Relaxed structures: CaI2 on GaSe

In the stack, the two sheets are strained by up to about 3% to share a cell.

The stack (Ca3Ga8I6Se8), relaxed in r2SCAN+rVV10:
25
Lattice="7.6332 0 0 -3.8166 6.6105 0 0 0 26.1031" pbc="T T F"
Se 0.001 2.204 7.031
Se 3.817 2.203 7.03
Se -1.908 5.508 7.031
Se 1.908 5.509 7.031
Ga 0 -0.001 8.165
Ga 3.816 0.001 8.167
Ga -1.908 3.305 8.166
Ga 1.91 3.306 8.166
Ga 3.815 0.001 10.601
Ga 1.911 3.306 10.6
Ga 5.723 3.305 10.601
Ga -3.816 6.609 10.598
Se 0.008 2.202 11.723
Se 3.818 2.204 11.742
Se -1.912 5.503 11.736
Se 1.902 5.515 11.731
I 2.857 0.173 15.511
I -0.971 2.375 15.523
I 2.86 4.572 15.515
Ca 0.309 0.169 17.325
Ca 4.127 2.374 17.327
Ca 0.31 4.577 17.325
I 5.398 0.169 19.133
I 1.582 2.374 19.132
I -2.234 4.578 19.133
